Hexagonal ZrV3B8 from first principles

ZrV3B8 was modelled from ScV3B8 (P6/mmm; itself a constructed crystal) by replacing Sc by Zr.

Method
Our DFT code relaxed the cell in r2SCAN, with our DFT code's soft PAW datasets, plane waves to 500 eV, Gaussian smearing of 0.1 eV. A copy was also relaxed with PBEsol (our DFT code).

Computing times, on virtual CPUs of a shared AMD EPYC server
Method | k-points | One run
r2SCAN (our DFT code) | 13×13×3 | 32 s on 1 CPU
PBEsol (our DFT code) | 13×13×3 | 27 s on 1 CPU
TM (VASP) | 13×13×3 | not given
HSE06 (our DFT code) | 12×12×3 | 32 s on 6 CPUs
RPA@r2SCAN (VASP) | n/a | not given
PBEsol+DMFT (w2dynamics) | 20×20×4 | not given
One run is the wall time to compute the 12-atom cell from scratch, at fixed geometry with those k-points, plus any analysis of its bands, orbitals and charges, which differs between methods. The RPA's time for a cell covers about twenty starts of its program, on the primitive cell and several k-meshes, which count as one run. DMFT's k-points and times are for primitive cells, which can have fewer atoms, and one run covers its bands and all the iterations of its loop.

The resistivity is only the part that phonons cause in a perfect, ordered crystal, by the Boltzmann equation with harmonic phonons and no thermal expansion. In tests, half of 74 compounds measured 1.1 to 2 times r2SCAN's value, or 1.2 to 2.1 times PBEsol's, in part from their defects. A quarter measured more, carbides often several times as much, and a few about a third less than was computed. The mean over directions is the inverse of the mean conductivity, and is near a polycrystal's value.

Structure
The crystal is hexagonal (P6/mmm). Its primitive cell in fractional coordinates:
a, b, c = 3.031, 3.031, 12.608 Å; α, β, γ = 90°, 90°, 120°
B 0.3333 0.6667 0.1439
B 0.6667 0.3333 0.8561
B 0.6667 0.3333 0.1439
B 0.3333 0.6667 0.8561
B 0.3333 0.6667 0.3816
B 0.6667 0.3333 0.6184
B 0.6667 0.3333 0.3816
B 0.3333 0.6667 0.6184
Zr 0 0 0
V 0 0 0.5
V 0 0 0.2638
V 0 0 0.7362

Stability
At 0 K, r2SCAN finds no imaginary vibration in a supercell of 600 atoms. The RPA's numerical error is about 5 meV per atom in a crystal with a clear gap and 15 in one without, or at times three times that, so it doesn't resolve smaller differences. In RPA@r2SCAN (VASP), at the r2SCAN geometry, this crystal's formation energy from the elements is −0.773 eV/atom.

Properties
Method | Formation energy (eV/atom) | Volume per atom (Å³) | Resistivity from phonons at 300 K (mean over directions), in μΩ cm | Bulk modulus (GPa)
r2SCAN | −0.817 | 8.36 | 10.8 | n/a
PBEsol | −0.843 | 8.24 | 10.1 | 284

It has no band gap in r2SCAN, and the states at the Fermi level are mainly V d. It has none in HSE06 either. Dynamical mean-field theory (PBEsol+DMFT in w2dynamics; U = 4.9 eV and J = 0.64 eV on V d) describes the paramagnet at 600 K. Such results depend on U and J. The paramagnet is a Fermi liquid. It has a mass enhancement of 1.2 and no large unscreened d moment.